Relaxed structures from a DFT study of C on O's site in SiO2 (P3221)

They can include metastable forms and reference structures, such as a clean host or a free molecule. Learned potentials proposed many of the starting structures, and made any amorphous part.

A periodic cell (CO95Si48, net moment 2 μB), relaxed in HSE06:
144
Lattice="-12.2981 4.2602 0 -2.4596 -12.7805 0 7.3788 4.2602 10.8321" pbc="T T T"
Si -8.556 -6.265 0.028
Si -11.002 -2.022 0.003
Si -6.093 -1.993 0.021
Si -1.143 -2 0.01
O -4.602 -10.272 0.615
O -11.991 -5.959 0.613
O -7.087 -6.044 0.644
O -9.548 -1.792 0.649
O -7.073 2.483 0.647
O -2.176 -6.02 0.653
O -4.635 -1.749 0.653
O -12 2.506 0.682
O -2.146 -10.974 1.149
O -4.63 -6.785 1.141
O -9.536 1.755 1.148
O -4.589 1.76 1.145
O -9.549 -6.689 1.222
O -12.014 -2.497 1.164
O -7.09 -2.514 1.178
O -2.17 -2.491 1.151
Si -3.608 -10.76 1.787
Si -11.029 -6.465 1.802
Si -6.077 -6.537 1.8
Si -1.167 -6.508 1.813
Si -8.547 -2.27 1.817
Si -3.62 -2.247 1.801
Si -10.977 1.996 1.821
Si -6.046 1.977 1.784
O -11.579 -7.854 2.389
O -4.133 -3.627 2.45
O -6.511 0.555 2.381
O -1.667 0.638 2.432
O -6.594 -7.911 2.458
O -1.678 -7.885 2.469
O -9.073 -3.632 2.492
O -11.494 0.612 2.458
O -5.989 -5.409 2.95
O -8.463 -1.123 2.947
O -3.552 -9.647 2.951
O -10.987 -5.366 2.981
O -1.09 -5.38 2.963
O 1.422 -1.166 2.999
O -3.541 -1.122 2.952
O -5.979 3.082 2.96
Si -7.472 -0.008 3.546
Si -7.523 -8.545 3.615
Si -2.61 -8.526 3.618
Si -10.019 -4.261 3.639
Si -5.063 -4.267 3.6
Si -0.146 -4.25 3.613
Si -2.606 0.019 3.59
Si -9.954 4.269 3.599
O -8.332 1.22 4.118
O -1.063 -3.092 4.248
O -3.538 1.156 4.241
O -8.465 -7.409 4.258
O -3.543 -7.395 4.277
O -10.944 -3.121 4.297
O -6.007 -3.139 4.252
O 1.392 1.1 4.297
O -6.589 -0.632 4.74
O -8.904 3.704 4.687
O -1.679 -9.174 4.763
O -9.096 -4.922 4.782
O -4.125 -4.887 4.755
O 0.766 -4.879 4.784
O -1.688 -0.605 4.757
O -4.128 3.634 4.784
Si -8.358 2.314 5.303
Si -8.56 -6.298 5.422
Si -3.622 -6.263 5.421
Si 1.279 -6.252 5.443
Si -6.088 -2.011 5.4
Si -1.181 -1.983 5.412
Si 1.309 2.242 5.432
Si -3.58 2.259 5.417
O -6.896 2.545 5.949
O -2.113 2.502 6.032
O -7.113 -6.031 6.076
O -2.174 -6.026 6.081
O -4.647 -1.758 6.064
O -9.562 -1.744 6.076
O 0.232 -1.702 6.12
O 2.759 2.506 6.077
O -2.201 -2.512 6.542
O -4.64 -6.74 6.574
O 0.282 -6.734 6.615
O -7.102 -2.499 6.551
C 2.804 -2.504 6.575
O -4.53 1.748 6.62
O 0.315 1.755 6.605
O -7.101 5.966 6.579
Si -6.09 -6.51 7.227
Si -1.184 -6.537 7.246
Si -8.544 -2.252 7.216
Si -3.638 -2.264 7.213
Si -6.011 2.017 7.194
Si -1.15 1.995 7.224
Si 3.751 1.974 7.232
Si 1.188 -2.246 7.304
O -6.612 0.656 7.811
O -1.689 -7.938 7.856
O -9.052 -3.636 7.861
O -4.149 -3.645 7.859
O 0.613 -3.627 7.893
O -1.694 0.62 7.857
O 3.19 0.604 7.869
O -4.122 4.885 7.878
O -1.157 -5.458 8.446
O -6.019 -5.392 8.388
O 3.843 -5.384 8.365
O -3.549 -1.15 8.374
O -5.989 3.126 8.366
O -1.103 3.106 8.393
O 3.861 3.091 8.392
O 1.281 -1.134 8.475
Si 2.327 -8.534 9.023
Si -5.07 -4.261 9.03
Si -7.519 0.025 8.99
Si -2.614 -0.012 9.02
Si -0.164 4.247 9.03
Si -5.054 4.256 9.031
Si -0.241 -4.296 9.077
Si 2.27 -0.001 9.052
O 3.846 -3.102 9.65
O 1.389 -7.395 9.663
O -5.994 -3.113 9.677
O -3.554 1.112 9.684
O 1.36 1.158 9.69
O -5.981 5.393 9.691
O -1.088 5.402 9.66
O -1.177 -3.187 9.765
O -6.576 -0.598 10.139
O -4.13 -4.886 10.182
O 0.776 -4.895 10.174
O -1.666 -0.64 10.164
O 3.227 -0.619 10.195
O -4.126 3.619 10.182
O 0.758 3.641 10.206
O 5.732 3.637 10.179
Si 1.322 -6.267 10.811
Si -6.066 -1.969 10.81
Si 3.756 -2.002 10.827
Si -1.15 6.515 10.826

A periodic cell (CO95Si48, charge +1, net moment 1 μB), relaxed in HSE06:
144
Lattice="-12.2981 4.2602 0 -2.4596 -12.7805 0 7.3788 4.2602 10.8321" pbc="T T T"
Si -8.424 -6.324 0.038
Si -3.579 -6.258 0.038
Si -8.513 2.114 0.003
Si -10.939 -1.954 0.075
O -4.695 -10.12 0.488
O -11.543 -6.084 0.474
O -2.165 -10.261 0.632
O -6.931 -6.076 0.563
O -2.083 -6.099 0.613
O -9.44 -1.764 0.614
O -4.558 -1.756 0.597
O -11.981 2.494 0.592
O -7.065 2.336 0.651
O -2.118 -2.595 1.074
O -7.004 -2.48 1.197
O -9.559 1.724 1.161
O -4.584 1.774 1.195
O -9.275 -6.806 1.325
O -4.52 -6.721 1.26
O -11.908 -2.288 1.305
Si -3.548 -10.467 1.537
Si -10.785 -6.552 1.83
Si -6.001 -6.466 1.835
Si -8.466 -2.234 1.818
Si -3.517 -2.176 1.751
Si -11.006 2.037 1.794
Si -6.04 1.986 1.841
Si -1.113 -6.413 1.865
O -1.384 0.875 2.24
O -11.436 -7.876 2.448
O -9.021 -3.595 2.469
O 0.714 -3.528 2.533
O -6.541 -7.8 2.552
O -1.47 -7.808 2.575
O -4.082 -3.435 2.569
O -6.489 0.634 2.585
O -3.281 -0.917 2.725
O -3.488 -9.446 2.762
O -10.876 -5.372 2.912
O -5.979 -5.247 2.891
O 1.404 -1.055 2.896
O -6.006 3.2 2.897
O -1.215 -5.228 2.953
O -8.422 -1.101 2.958
Si -2.358 0.218 3.384
Si -7.551 -8.47 3.618
Si -2.558 -8.432 3.583
Si -9.986 -4.217 3.602
Si -5.062 -4.145 3.624
Si -9.945 4.294 3.596
Si -0.24 -4.162 3.666
Si -7.522 0.028 3.661
O -3.523 -7.274 4.129
O -3.348 1.288 4.085
O -8.524 -7.354 4.249
O -10.972 -3.108 4.22
O -8.495 1.169 4.235
O 1.405 1.182 4.201
O -6.021 -3.053 4.319
O -1.149 -3.043 4.399
O -1.478 -0.447 4.572
O -1.832 -9.181 4.811
O 0.675 -4.884 4.776
O -9.086 -4.845 4.782
O -4.167 -4.817 4.785
O -9.064 3.644 4.785
O -4.245 3.627 4.813
O -6.673 -0.589 4.891
Si -3.633 -6.228 5.339
Si 1.217 -6.265 5.393
Si -8.607 -6.245 5.415
Si -1.138 -1.781 5.4
Si -8.593 2.242 5.435
Si -3.673 2.226 5.362
Si 1.187 2.214 5.419
Si -6.184 -1.987 5.506
O -2.195 -6.025 6.019
O -9.628 -1.755 6.031
O -7.152 -6.036 6.071
O 0.288 -1.609 6.107
O 2.594 2.48 6.148
O -7.171 2.392 6.167
O -2.305 2.495 6.166
O -4.771 -1.744 6.267
O -4.654 -6.834 6.424
O -4.723 1.551 6.406
O 2.665 -2.544 6.546
O 0.133 1.601 6.491
O -7.189 6.039 6.536
O 0.233 -6.798 6.559
O -7.201 -2.523 6.622
O -2.209 -2.018 6.617
Si -6.071 -6.579 7.126
Si -1.227 -6.56 7.189
Si -8.669 -2.253 7.223
Si -3.64 -2.266 7.248
Si 1.248 -2.249 7.236
Si -6.086 1.861 7.231
Si -1.263 1.907 7.231
Si 3.673 1.972 7.232
O -3.803 -3.782 7.743
O -1.771 -7.938 7.821
O 0.626 -3.625 7.798
O -4.089 4.832 7.803
O 3.121 -7.895 7.859
O -1.897 0.544 7.894
O 3.219 0.565 7.869
O -6.56 0.525 8.038
O -5.861 -5.445 8.261
O -1.193 -5.43 8.342
O 3.673 -5.356 8.348
O -5.871 3.01 8.342
O -1.052 2.958 8.426
O 3.765 3.068 8.409
O 1.396 -1.214 8.462
O -3.803 -1.268 8.722
Si -4.801 -4.426 8.866
Si 2.246 -8.57 9.03
Si -0.26 -4.285 8.97
Si -4.997 4.201 8.969
Si -0.152 4.159 9.015
Si 4.643 -4.317 9.109
Si 2.328 -0.048 9.066
Si -2.642 -0.029 9.184
O -5.579 -3.121 9.405
O -5.936 5.341 9.605
O 1.311 -7.452 9.708
O -1.161 -3.145 9.68
O 3.755 -3.118 9.707
O 1.379 1.083 9.705
O -1.13 5.234 9.701
O -3.611 1.031 9.88
Si -5.063 -1.739 10.011
O -3.988 -5.026 10.1
O 0.662 -4.923 10.113
O -4.029 3.618 10.123
O 0.842 3.6 10.148
O 5.706 3.579 10.127
O -1.641 -0.692 10.23
O 3.296 -0.613 10.228
C -6.676 -0.953 10.407
Si 1.228 -6.263 10.782
Si 1.357 2.238 10.83
Si 6.257 2.204 10.759

A periodic cell (CO95Si48, charge +2), relaxed in HSE06:
144
Lattice="-12.2981 4.2602 0 -2.4596 -12.7805 0 7.3788 4.2602 10.8321" pbc="T T T"
Si -8.415 -6.319 0.037
Si -3.582 -6.244 0.065
Si -10.93 -1.945 0.078
O -4.696 -10.144 0.445
O -11.577 -6.025 0.521
O -2.171 -10.22 0.587
O -6.927 -6.082 0.575
O -2.07 -6.128 0.605
O -9.43 -1.767 0.608
O -4.555 -1.743 0.592
O -7.067 2.36 0.639
O -11.979 2.522 0.594
O -2.114 -2.576 1.079
O -6.996 -2.479 1.195
O -9.558 1.731 1.156
O -4.588 1.781 1.178
O -9.291 -6.804 1.306
O -4.515 -6.695 1.291
O -11.9 -2.284 1.307
Si -3.659 -10.473 1.583
Si -3.524 -2.184 1.746
Si -8.456 -2.232 1.818
Si -11.004 2.045 1.791
Si -6.048 1.997 1.83
Si -10.777 -6.541 1.857
Si -6.006 -6.461 1.857
Si -1.099 -6.397 1.872
O -1.433 0.875 2.261
O -11.446 -7.867 2.444
O -9.016 -3.591 2.471
O -4.084 -3.464 2.535
O 0.712 -3.524 2.518
O -6.526 -7.81 2.56
O -1.458 -7.802 2.572
O -6.494 0.644 2.573
O -3.455 -9.415 2.725
O -3.308 -0.941 2.751
O -10.864 -5.368 2.939
O -5.999 -5.247 2.915
O 1.404 -1.053 2.899
O -6.005 3.207 2.889
O -1.217 -5.215 2.953
O -8.417 -1.098 2.959
Si -2.405 0.197 3.419
Si -7.558 -8.465 3.619
Si -2.54 -8.407 3.595
Si -9.974 -4.201 3.615
Si -5.059 -4.143 3.616
Si -9.947 4.296 3.599
Si -0.235 -4.149 3.663
Si -7.522 0.039 3.655
O -3.527 -7.271 4.133
O -3.383 1.289 4.092
O -8.531 -7.336 4.226
O -10.965 -3.092 4.223
O -8.496 1.178 4.233
O 1.397 1.186 4.195
O -5.993 -3.025 4.301
O -1.144 -3.028 4.392
O -1.499 -0.438 4.594
O -1.833 -9.183 4.807
O 0.681 -4.868 4.773
O -9.077 -4.825 4.798
O -4.161 -4.806 4.782
O -4.268 3.629 4.826
O -9.065 3.652 4.79
O -6.671 -0.571 4.892
Si -3.632 -6.216 5.343
Si -8.607 -6.24 5.408
Si 1.217 -6.249 5.394
Si -1.13 -1.778 5.403
Si -8.595 2.247 5.434
Si -3.687 2.234 5.374
Si 1.191 2.213 5.42
Si -6.173 -1.97 5.491
O -2.187 -6.02 6.008
O -9.624 -1.739 6.038
O -7.148 -6.044 6.056
O 0.297 -1.593 6.102
O 2.6 2.479 6.141
O -7.172 2.392 6.173
O -2.304 2.498 6.151
O -4.769 -1.719 6.276
O -4.647 -6.813 6.439
O -4.721 1.556 6.435
O 0.135 1.609 6.492
O -7.185 6.029 6.526
O 0.24 -6.78 6.563
O -7.188 -2.53 6.604
O 2.674 -2.543 6.557
O -2.196 -2.031 6.625
Si -6.077 -6.577 7.122
Si -1.227 -6.553 7.186
Si -8.662 -2.293 7.193
Si -3.634 -2.276 7.227
Si 1.249 -2.243 7.233
Si -6.086 1.886 7.239
Si -1.261 1.924 7.224
Si 3.677 1.958 7.221
O -3.827 -3.778 7.744
O -1.766 -7.933 7.815
O 3.125 -7.924 7.838
O 0.622 -3.621 7.782
O -4.087 4.834 7.803
O 3.215 0.55 7.853
O -1.896 0.558 7.891
O -6.571 0.544 8.067
O -5.898 -5.43 8.258
O -1.207 -5.42 8.339
O 3.708 -5.422 8.366
O -5.882 3.022 8.359
O -1.061 2.975 8.419
O 3.77 3.042 8.41
O 1.395 -1.221 8.471
O -3.785 -1.274 8.738
Si -4.827 -4.428 8.859
Si 2.242 -8.585 9.016
Si -0.268 -4.275 8.955
Si -4.994 4.214 8.976
Si -0.153 4.171 9.009
Si 4.588 -4.293 9.062
Si 2.329 -0.047 9.059
Si -2.616 -0.003 9.194
O -5.592 -3.091 9.404
O -5.929 5.357 9.611
O 1.303 -7.454 9.672
O -1.157 -3.132 9.672
O 1.389 1.084 9.705
O -1.126 5.257 9.687
O 3.737 -3.158 9.771
O -3.62 1.025 9.89
Si -4.961 -1.751 9.986
O -4.019 -5.006 10.104
O 0.668 -4.917 10.09
O -4.026 3.622 10.125
O 0.835 3.603 10.143
O 5.707 3.6 10.131
O -1.629 -0.68 10.236
O 3.312 -0.622 10.211
C -6.724 -1.075 10.387
Si 1.199 -6.273 10.745
Si 1.358 2.245 10.826
Si 6.261 2.221 10.763
Si -1.139 6.388 10.829

A periodic cell (CO95Si48, net moment 2 μB), relaxed in HSE06:
144
Lattice="-12.2981 4.2602 0 -2.4596 -12.7805 0 7.3788 4.2602 10.8321" pbc="T T T"
Si -6.261 -10.461 0.001
Si -8.569 -6.28 0.028
Si -3.687 -6.232 0.024
O -2.572 -10.479 0.581
O -7.072 -6.128 0.6
O -2.185 -6.042 0.573
O -9.528 -1.808 0.64
O -4.627 -1.735 0.61
O -7.095 2.57 0.645
O -12.032 2.557 0.719
O -5.005 -9.893 0.814
O -12.1 -6.447 0.966
O -12.016 -2.547 1.016
O -9.541 1.856 1.041
O -2.184 -2.543 1.082
O -4.756 1.635 1.099
O -9.486 -6.781 1.249
O -7.073 -2.459 1.183
O -4.617 -6.71 1.25
Si -3.793 -10.506 1.653
Si -1.136 -6.494 1.712
Si -6.102 -6.51 1.838
Si -8.541 -2.281 1.82
Si -3.606 -2.223 1.756
Si -10.941 2.048 1.788
Si -6.147 2 1.811
Si -10.905 -6.676 1.996
O -1.684 0.799 2.216
O -1.618 -7.84 2.438
O -11.356 0.613 2.39
O -6.736 0.651 2.449
O -9.051 -3.666 2.463
O -4.167 -3.555 2.459
O -6.584 -7.856 2.576
O -1.014 -5.329 2.815
O -8.732 4.721 2.757
O -3.469 -9.618 2.94
O -6.081 -5.309 2.914
O -3.439 -1.06 2.858
O -10.887 -5.454 3.044
O -8.515 -1.172 2.991
O 1.487 -1.142 2.989
O -5.973 3.106 2.968
Si -2.501 0.107 3.443
Si -0.057 -4.238 3.505
Si -2.543 -8.48 3.583
Si -9.97 -4.281 3.641
Si -5.108 -4.217 3.584
Si -7.601 -0.013 3.629
Si -7.541 -8.541 3.679
Si -9.876 4.183 3.756
O -0.95 -3.038 4.089
O -3.536 -7.382 4.204
O -3.462 1.152 4.208
O -8.499 -7.421 4.333
O -10.942 -3.153 4.255
O -6.039 -3.111 4.285
O -8.544 1.091 4.319
O 1.495 1.142 4.258
O -1.453 -0.506 4.511
O -1.607 -9.121 4.725
O -4.151 -4.885 4.697
O 0.789 -4.897 4.706
O -9.023 -4.876 4.801
O -6.608 -0.603 4.752
O -4.208 3.565 4.859
O -9.112 3.533 5.018
Si -1.024 -1.891 5.216
Si -3.604 -6.249 5.342
Si 1.303 -6.261 5.382
Si -6.086 -1.97 5.42
Si -3.654 2.17 5.449
Si 1.359 2.283 5.389
Si -8.529 -6.261 5.456
Si -8.584 2.114 5.564
O -2.124 -6.039 5.93
O -7.052 -6.026 6.043
O -9.524 -1.783 5.987
O -4.618 -1.718 6.02
O 0.381 -1.696 5.976
O -2.222 2.431 6.132
O 2.785 2.538 6.089
O -7.137 2.247 6.24
O -2.097 -2.367 6.308
O -4.574 -6.745 6.526
O 0.31 1.802 6.51
O 0.315 -6.687 6.586
O -7.072 -2.418 6.612
O -4.664 1.567 6.569
O -7.06 6.071 6.647
O 2.697 -2.678 6.69
Si -1.18 -6.5 7.15
Si -3.501 -2.235 7.055
Si -6.014 -6.473 7.189
Si -8.555 -2.212 7.2
Si 1.245 -2.248 7.227
Si -1.117 1.995 7.218
Si 3.772 2.057 7.269
Si -6.047 1.859 7.364
O -3.881 -3.693 7.634
O -1.655 -7.891 7.808
O -9.033 -3.596 7.867
O 0.578 -3.562 7.859
O -1.501 0.592 7.905
O 3.249 0.687 7.931
O -4.046 4.946 7.882
O -3.373 -1.154 8.248
O -1.261 -5.358 8.284
O -5.897 -5.287 8.277
O 3.695 -5.301 8.303
O 1.363 -1.097 8.349
O -6.514 0.582 8.258
O -5.884 3.128 8.346
O -1.053 3.134 8.355
O 3.825 3.204 8.403
Si -4.846 -4.199 8.831
Si 2.344 -8.467 9.04
Si -0.364 -4.224 8.978
Si -2.519 -0.011 8.997
Si 2.276 0.035 9.038
Si -4.984 4.283 9.007
Si -0.119 4.277 8.984
Si 4.59 -4.303 9.199
O -5.59 -2.904 9.403
O -1.276 -3.084 9.65
O -3.465 1.173 9.554
O -1.043 5.424 9.62
O 1.477 -7.296 9.715
O 3.646 -3.088 9.693
O 1.315 1.157 9.675
O -5.92 5.413 9.663
O -3.994 -4.837 10.034
O 0.496 -4.898 10.147
O 3.172 -0.586 10.228
O 5.736 3.643 10.166
O -4.051 3.657 10.161
O 0.794 3.666 10.163
O -1.71 -0.616 10.259
Si -5.227 -1.624 10.366
C 5.353 -5.261 10.596
Si -1.119 6.572 10.746
Si -3.572 2.246 10.76
Si 1.287 2.287 10.828
Si 6.243 2.266 10.821

A periodic cell (CO95Si48, charge +1, net moment 1 μB), relaxed in HSE06:
144
Lattice="-12.2981 4.2602 0 -2.4596 -12.7805 0 7.3788 4.2602 10.8321" pbc="T T T"
Si -6.071 -10.53 0.016
Si -8.562 -6.258 0.023
Si -1.136 -1.99 0.013
Si -8.523 2.254 0.002
O -4.611 -10.257 0.63
O -7.079 -6.046 0.609
O -11.989 -5.943 0.62
O -9.531 -1.79 0.634
O -4.626 -1.795 0.611
O -2.159 -6.043 0.654
O -11.989 2.514 0.682
O -7.068 2.505 0.653
O -4.629 -6.797 1.116
O -11.995 -2.514 1.148
O -2.147 -10.97 1.151
O -9.545 -6.677 1.223
O -7.081 -2.524 1.167
O -2.158 -2.485 1.158
O -9.521 1.758 1.171
O -4.599 1.772 1.196
Si -3.607 -10.757 1.792
Si -6.076 -6.539 1.776
Si -1.144 -6.538 1.808
Si -11.024 -6.445 1.806
Si -8.541 -2.28 1.801
Si -3.62 -2.256 1.785
Si -10.973 1.997 1.82
Si -6.062 2.009 1.811
O -6.61 -7.91 2.431
O -11.576 -7.841 2.387
O -4.126 -3.629 2.45
O -6.573 0.611 2.43
O -1.667 0.634 2.421
O -1.663 -7.911 2.462
O -9.073 -3.638 2.473
O -11.491 0.617 2.466
O -5.986 -5.413 2.925
O -8.472 -1.137 2.946
O -3.572 -1.108 2.918
O -3.548 -9.656 2.967
O -10.98 -5.362 2.998
O -1.06 -5.417 2.965
O 1.427 -1.168 3.009
O -6.015 3.109 2.997
Si -7.521 -8.518 3.613
Si -2.604 -8.528 3.619
Si -5.065 -4.273 3.591
Si -0.149 -4.263 3.605
Si -10.012 -4.245 3.638
Si -7.491 -0.039 3.571
Si -2.626 0.021 3.563
Si -9.975 4.296 3.577
O -6.018 -3.147 4.24
O -1.102 -3.12 4.222
O -8.395 1.157 4.23
O -3.546 1.164 4.222
O -8.453 -7.378 4.26
O -3.537 -7.389 4.265
O -10.928 -3.092 4.291
O 1.386 1.107 4.308
O -1.714 -0.622 4.732
O -8.911 3.723 4.679
O -1.673 -9.161 4.774
O -9.077 -4.884 4.784
O -4.136 -4.89 4.754
O 0.771 -4.844 4.804
O -6.596 -0.646 4.754
O -4.121 3.649 4.772
Si -8.292 2.378 5.253
Si -8.532 -6.258 5.419
Si -3.621 -6.263 5.415
Si 1.277 -6.237 5.447
Si -6.095 -2.036 5.402
Si -1.236 -2.008 5.37
Si -3.572 2.271 5.393
Si 1.312 2.258 5.441
O -2.109 2.495 6.018
O -6.932 2.595 6.035
O -7.082 -6.006 6.067
O -2.169 -6.02 6.068
O -4.654 -1.78 6.062
O 0.215 -1.756 6.07
O -9.569 -1.698 6.089
O 2.771 2.506 6.075
O -7.118 -2.515 6.549
O -2.204 -2.514 6.546
C 2.771 -2.512 6.521
O -4.625 -6.745 6.579
O 0.281 -6.724 6.616
O -4.539 1.758 6.588
O 0.324 1.758 6.613
O -7.071 6.009 6.579
Si -6.077 -6.503 7.226
Si -1.195 -6.547 7.237
Si -3.648 -2.269 7.219
Si -8.552 -2.245 7.22
Si -5.979 2.019 7.233
Si -1.151 1.996 7.217
Si 3.781 2.01 7.227
Si 1.084 -2.293 7.289
O -1.701 -7.949 7.84
O -1.681 0.609 7.839
O -6.606 0.653 7.802
O 3.214 -7.871 7.872
O 0.602 -3.664 7.906
O -4.14 -3.649 7.874
O 3.259 0.615 7.861
O -4.125 4.891 7.869
O -1.179 -5.476 8.45
O -6.014 -5.392 8.395
O 3.847 -5.366 8.359
O 1.473 -1.18 8.358
O -3.556 -1.14 8.365
O -5.959 3.115 8.404
O -1.121 3.105 8.387
O 3.852 3.108 8.401
Si 2.316 -8.521 9.043
Si -5.07 -4.262 9.04
Si -7.505 0.026 8.995
Si -2.614 -0.004 9.005
Si 2.349 0.017 9.043
Si -0.168 4.236 9.022
Si -5.034 4.274 9.045
Si -0.276 -4.329 9.106
O 3.857 -3.075 9.611
O 1.369 -7.4 9.703
O -1.187 -3.177 9.748
O -5.987 -3.104 9.681
O -3.544 1.136 9.655
O 1.352 1.103 9.664
O -5.975 5.403 9.694
O -1.072 5.392 9.68
O -6.575 -0.589 10.15
O -1.664 -0.636 10.148
O -4.134 -4.89 10.194
O 0.748 -4.905 10.199
O 3.263 -0.612 10.201
O -4.103 3.643 10.198
O 0.768 3.604 10.174
O 5.736 3.647 10.183
Si -6.063 -1.964 10.817
Si 3.776 -2.008 10.826
Si -3.609 2.246 10.824
Si 1.288 2.232 10.826

A periodic cell (CO95Si48, charge -1, net moment 1 μB), relaxed in HSE06:
144
Lattice="-12.2981 4.2602 0 -2.4596 -12.7805 0 7.3788 4.2602 10.8321" pbc="T T T"
Si -8.558 -6.265 0.026
Si -3.617 -6.252 0.008
Si -6.096 -2.017 0.006
Si -1.148 -1.996 0.006
O -4.632 -10.261 0.628
O -12.007 -5.983 0.624
O -7.089 -6.039 0.644
O -7.093 2.488 0.645
O -2.176 -5.974 0.677
O -9.557 -1.759 0.652
O -4.648 -1.758 0.658
O -12.011 2.513 0.686
O -2.17 -10.976 1.123
O -2.178 -2.494 1.141
O -9.555 1.748 1.124
O -4.619 1.757 1.107
O -9.552 -6.668 1.228
O -4.622 -6.745 1.173
O -12.016 -2.487 1.157
O -7.107 -2.516 1.162
Si -3.62 -10.757 1.779
Si -11.036 -6.474 1.813
Si -6.081 -6.517 1.806
Si -1.164 -6.495 1.816
Si -8.554 -2.25 1.817
Si -3.623 -2.248 1.8
Si -10.981 2.004 1.823
Si -6.061 1.983 1.779
O -11.551 -7.865 2.419
O -6.536 0.577 2.399
O -1.673 0.645 2.435
O -6.587 -7.892 2.465
O -1.677 -7.879 2.457
O -9.095 -3.614 2.481
O -4.131 -3.629 2.452
O -11.504 0.618 2.454
O -3.547 -9.643 2.943
O -5.968 3.102 2.933
O -11 -5.358 2.978
O -6.014 -5.385 2.955
O -1.075 -5.388 2.984
O 1.43 -1.156 2.988
O -8.457 -1.118 2.954
O -3.533 -1.124 2.95
Si -7.522 -8.539 3.612
Si -2.601 -8.526 3.609
Si -10.031 -4.252 3.631
Si -5.068 -4.256 3.603
Si -0.138 -4.245 3.625
Si -7.504 0.028 3.576
Si -2.595 0.011 3.601
Si -9.923 4.243 3.635
O -8.384 1.224 4.143
O -8.463 -7.404 4.256
O -3.531 -7.394 4.274
O -10.958 -3.123 4.301
O -5.997 -3.118 4.252
O -1.07 -3.101 4.256
O -3.536 1.142 4.255
O 1.407 1.101 4.289
O -6.587 -0.615 4.741
O -8.907 3.676 4.727
O -1.669 -9.176 4.75
O -9.093 -4.916 4.763
O -4.132 -4.891 4.753
O 0.786 -4.876 4.782
O -1.664 -0.612 4.753
O -4.115 3.633 4.766
Si -8.561 -6.288 5.413
Si -3.62 -6.263 5.417
Si 1.287 -6.248 5.448
Si -6.081 -1.986 5.4
Si -1.13 -1.981 5.426
Si 1.318 2.237 5.422
Si -8.447 2.254 5.431
Si -3.587 2.26 5.419
O -6.887 2.539 5.902
O -2.111 2.504 6.02
O -7.109 -6.021 6.06
O -2.178 -6.019 6.085
O -9.55 -1.78 6.071
O -4.633 -1.745 6.055
O 0.294 -1.723 6.083
O 2.762 2.516 6.076
O -7.086 -2.496 6.55
O -2.181 -2.49 6.545
O -4.642 -6.747 6.563
O 0.28 -6.721 6.616
O -4.531 1.779 6.63
O 0.317 1.764 6.595
O -7.094 5.992 6.58
C 2.966 -2.687 6.773
Si -6.093 -6.506 7.214
Si -8.528 -2.252 7.22
Si -3.621 -2.251 7.203
Si 1.33 -2.297 7.237
Si -6.043 2.024 7.167
Si -1.149 1.996 7.21
Si 3.752 1.981 7.233
Si -1.184 -6.526 7.252
O -1.689 -7.937 7.846
O -4.141 -3.634 7.846
O 0.534 -3.601 7.837
O -6.533 0.648 7.847
O -1.695 0.625 7.848
O -9.03 -3.648 7.855
O 3.201 0.62 7.875
O -4.13 4.895 7.868
O -6.017 3.148 8.339
O -6.014 -5.383 8.367
O 3.868 -5.422 8.392
O -3.545 -1.147 8.375
O 1.288 -1.148 8.427
O -1.104 3.107 8.38
O 3.86 3.107 8.387
O -1.168 -5.463 8.461
Si 2.334 -8.525 9.014
Si -5.066 -4.253 9.013
Si -0.244 -4.271 9.045
Si -7.526 0.044 8.963
Si -2.606 -0.01 9.016
Si 2.266 -0.035 9.023
Si -0.159 4.241 9.019
Si -5.074 4.258 9.01
O 1.399 -7.378 9.644
O -5.992 -3.117 9.668
O 3.867 -3.135 9.727
O -3.536 1.116 9.689
O 1.362 1.13 9.686
O -5.981 5.406 9.681
O -1.083 5.393 9.654
O -1.194 -3.2 9.784
O 0.778 -4.877 10.145
O -6.569 -0.599 10.118
O -4.132 -4.892 10.161
O -1.658 -0.638 10.159
O 3.228 -0.626 10.182
O -4.141 3.618 10.16
O 0.764 3.622 10.186
O 5.723 3.644 10.183
Si 1.306 -6.248 10.791
Si -6.078 -1.963 10.793
Si -3.625 2.25 10.828
Si -1.159 6.512 10.815
